Relaxed structures from a DFT study of the etch step *Al + *NH2 + HCl(g) + H2O(g) → *Al-Cl + H2O(g) + NH3(g) (HCl turning NH2 into NH3, with H2O as the proton's relay) on AlN(0001), with NH2 on three in four of the top Al atoms and NH3 on the rest

They can include metastable forms and reference structures, such as a clean host or a free molecule. Learned potentials proposed many of the starting structures, and made any amorphous part.

A slab (Al48ClH34N59), relaxed in r2SCAN+rVV10 with the first 57 atoms held:
142
Lattice="10.7517 0 0 -5.3759 9.3113 0 0 0 27.5" pbc="T T F"
H 1.79 0.01 6
H -0.89 1.55 6
H 1.79 3.1 6
H 7.16 3.11 6
H 4.49 4.66 6
H 1.79 6.22 6
H 7.16 6.2 6
H -0.89 7.76 6
H 1.79 9.3 6
N 7.17 0 7.02
N 4.48 1.55 7.02
N 9.85 1.55 7.02
N 1.79 3.11 7.02
N 7.17 3.1 7.02
N -0.9 4.66 7.02
N 4.48 4.66 7.02
N -3.58 6.21 7.02
N 1.79 6.21 7.02
N -0.9 7.76 7.02
N 4.48 7.76 7.02
N -3.58 9.31 7.02
Al 3.62 0.06 7.59
Al 0.9 1.55 7.62
Al 6.2 1.55 7.59
Al 3.62 3.04 7.59
Al -1.76 3.17 7.59
Al 0.82 4.66 7.59
Al 6.27 4.66 7.62
Al -1.76 6.14 7.59
Al 3.62 6.27 7.59
Al 0.9 7.76 7.62
Al 6.2 7.76 7.59
Al 3.62 9.25 7.59
N 3.58 0 9.48
N 8.96 0 9.48
N 0.9 1.55 9.48
N 6.27 1.55 9.48
N -1.79 3.1 9.48
N 3.58 3.1 9.48
N 0.9 4.66 9.48
N 6.27 4.66 9.48
N -1.79 6.21 9.48
N 3.58 6.21 9.48
N -4.48 7.76 9.48
N 0.9 7.76 9.48
Al 1.79 0 10.07
Al 7.17 0 10.07
Al 4.48 1.55 10.07
Al 9.852 1.55 10.07
Al 1.79 3.1 10.07
Al 7.17 3.1 10.07
Al -0.9 4.66 10.07
Al 4.48 4.66 10.07
Al -3.58 6.21 10.07
Al 1.79 6.21 10.07
Al -0.9 7.76 10.07
Al 4.48 7.76 10.07
N 1.792 0.006 11.948
N -0.894 1.548 11.946
N 1.785 3.104 11.949
N 7.168 3.108 11.948
N 4.483 4.652 11.949
N 7.164 6.205 11.95
N 1.787 9.309 11.949
N 4.478 1.553 11.959
N -0.898 4.657 11.958
N 1.794 6.214 11.952
N -0.891 7.757 11.955
N 4.48 7.758 11.956
Al 8.954 0.002 12.564
Al 0.893 1.554 12.578
Al 6.278 1.555 12.564
Al 3.573 3.109 12.564
Al 8.959 3.094 12.561
Al 0.901 4.662 12.564
Al 6.27 4.654 12.581
Al -1.801 6.209 12.56
Al 3.587 6.2 12.567
Al -4.475 7.764 12.561
Al 0.903 7.76 12.58
Al -1.796 9.308 12.555
N 6.275 1.562 14.443
N -1.785 3.094 14.44
N 3.561 3.1 14.448
N 0.896 4.677 14.445
N 3.597 6.193 14.45
N -4.471 7.773 14.437
N -1.785 9.298 14.443
N 3.57 9.307 14.439
N 0.894 1.555 14.45
N 6.27 4.652 14.457
N -1.804 6.214 14.453
N 0.896 7.76 14.468
Al 4.48 1.555 14.971
Al -0.9 4.654 14.972
Al -0.892 7.756 15.007
Al 4.483 7.762 14.979
Al 1.794 0.015 15.079
Al 7.162 0.014 15.102
Al 9.86 1.535 15.083
Al 1.763 3.11 15.083
Al 7.177 3.109 15.078
Al 4.484 4.632 15.085
Al 1.811 6.217 15.088
Al 7.14 6.212 15.085
N 7.127 0.068 16.926
N 1.873 0.2 16.914
N 9.854 1.348 16.914
N 4.404 1.518 16.897
N 1.549 3.182 16.918
N 7.289 3.203 16.924
N 4.521 4.432 16.926
N -0.961 4.582 16.901
N 6.953 6.201 16.926
N 1.948 6.327 16.921
N 4.544 7.754 16.903
H 3.459 1.157 17.151
H 4.56 2.473 17.239
H -0.165 3.986 17.185
H -1.87 4.146 17.152
H 5.35 7.161 17.187
H 4.675 8.725 17.213
H 0.973 0.491 17.285
H 5.111 0.877 17.255
H 8.989 0.998 17.312
H 7.119 5.269 17.296
H -0.898 5.495 17.344
H 3.649 7.404 17.256
Cl -0.931 7.711 17.253
H 7.836 2.506 17.407
H 6.422 3.37 17.42
H 1.774 4.041 17.399
H 3.663 4.19 17.401
H 2.625 5.751 17.399
H -3.174 6.813 17.433
H 6.959 0.878 17.496
H -0.45 2.015 17.525
H 1.814 2.383 17.479
H 5.042 5.099 17.481
H 1.158 6.495 17.525
H 1.672 8.534 17.468
H -3.149 8.762 17.491

A slab (Al48ClH34N59), relaxed in r2SCAN+rVV10 with the first 57 atoms held:
142
Lattice="10.7517 0 0 -5.3759 9.3113 0 0 0 27.5" pbc="T T F"
H 1.787 0.009 6
H -0.886 1.552 6
H 1.786 3.095 6
H 7.163 3.113 6
H 4.49 4.656 6
H 1.787 6.216 6
H 7.163 6.199 6
H -0.885 7.759 6
H 1.787 9.303 6
N 7.169 0.002 7.022
N 4.48 1.552 7.023
N 9.854 1.552 7.022
N 1.793 3.106 7.022
N 7.169 3.103 7.022
N -0.896 4.656 7.023
N 4.478 4.656 7.022
N -3.583 6.209 7.023
N 1.793 6.206 7.022
N -0.897 7.76 7.023
N 4.48 7.759 7.023
N -3.583 9.31 7.023
Al 3.621 0.063 7.587
Al 0.896 1.552 7.617
Al 6.199 1.552 7.587
Al 3.62 3.041 7.587
Al -1.755 3.167 7.587
Al 0.823 4.656 7.587
Al 6.272 4.656 7.617
Al -1.755 6.144 7.587
Al 3.62 6.271 7.587
Al 0.896 7.76 7.617
Al 6.199 7.759 7.587
Al 3.621 9.248 7.587
N 3.584 0 9.482
N 8.96 0 9.482
N 0.896 1.552 9.482
N 6.272 1.552 9.482
N -1.792 3.104 9.482
N 3.584 3.104 9.482
N 0.896 4.656 9.482
N 6.272 4.656 9.482
N -1.792 6.207 9.482
N 3.584 6.207 9.482
N -4.48 7.759 9.482
N 0.896 7.759 9.482
Al 1.792 0 10.07
Al 7.168 0 10.07
Al -0.896 1.552 10.07
Al 4.48 1.552 10.07
Al 1.792 3.104 10.07
Al 7.168 3.104 10.07
Al -0.896 4.656 10.07
Al 4.48 4.656 10.07
Al -3.584 6.207 10.07
Al 1.792 6.207 10.07
Al -0.896 7.759 10.07
Al 4.48 7.759 10.07
N 1.793 0.006 11.95
N -0.89 1.55 11.945
N 7.165 3.109 11.945
N 1.788 9.305 11.945
N 4.477 1.552 11.956
N 1.788 3.104 11.952
N -0.895 4.658 11.957
N 4.482 4.653 11.951
N 1.793 6.211 11.954
N 7.164 6.205 11.951
N -0.891 7.757 11.958
N 4.482 7.757 11.956
Al 8.957 0.003 12.555
Al 0.896 1.554 12.582
Al 6.277 1.552 12.554
Al 3.577 3.108 12.571
Al 8.958 3.097 12.553
Al 0.901 4.659 12.573
Al 6.269 4.656 12.581
Al -1.801 6.206 12.562
Al 3.586 6.201 12.57
Al -4.473 7.764 12.566
Al 0.903 7.758 12.58
Al -1.795 9.31 12.56
N 8.953 0.003 14.428
N 6.279 1.55 14.423
N 8.958 3.095 14.425
N -4.469 7.775 14.445
N 0.896 1.555 14.457
N 3.572 3.098 14.456
N 0.894 4.67 14.458
N 6.27 4.656 14.456
N -1.804 6.207 14.456
N 3.594 6.201 14.454
N 0.895 7.758 14.469
N -1.783 9.301 14.452
Al 4.493 1.554 14.985
Al -0.905 4.643 14.985
Al -0.894 7.75 15
Al 4.483 7.769 14.981
Al 1.798 0.019 15.092
Al 7.173 0.008 15.082
Al 9.854 1.545 15.064
Al 1.777 3.107 15.097
Al 7.169 3.102 15.059
Al 4.483 4.641 15.092
Al 1.809 6.214 15.102
Al 7.139 6.211 15.091
N 7.13 0.097 16.932
N 1.904 0.185 16.924
N 4.578 1.529 16.913
N 9.902 1.457 16.921
N 7.239 3.145 16.918
N 1.624 3.176 16.936
N -1.017 4.536 16.917
N 4.513 4.486 16.933
N 6.959 6.214 16.931
N 1.956 6.292 16.933
N 4.504 7.84 16.909
H -1.906 4.023 17.142
H 5.423 0.998 17.204
H -0.038 1.989 17.231
H 4.662 2.5 17.232
H -0.207 3.995 17.245
H 5.315 7.292 17.238
H 3.619 7.449 17.25
Cl -0.879 7.708 17.238
H 4.573 8.837 17.187
H 3.716 1.106 17.275
H 7.201 2.215 17.326
H 6.387 3.593 17.252
H 1.537 8.509 17.344
H 1.046 0.401 17.414
H 8.004 0.374 17.361
H 9.125 1.888 17.406
H 1.775 4.06 17.399
H 3.681 4.173 17.412
H 7.144 5.324 17.378
H -1.029 5.447 17.369
H 2.673 5.739 17.378
H -3.22 6.888 17.421
H 1.978 2.409 17.492
H 5.004 5.172 17.491
H -2.981 8.796 17.459
H 1.183 6.432 17.566
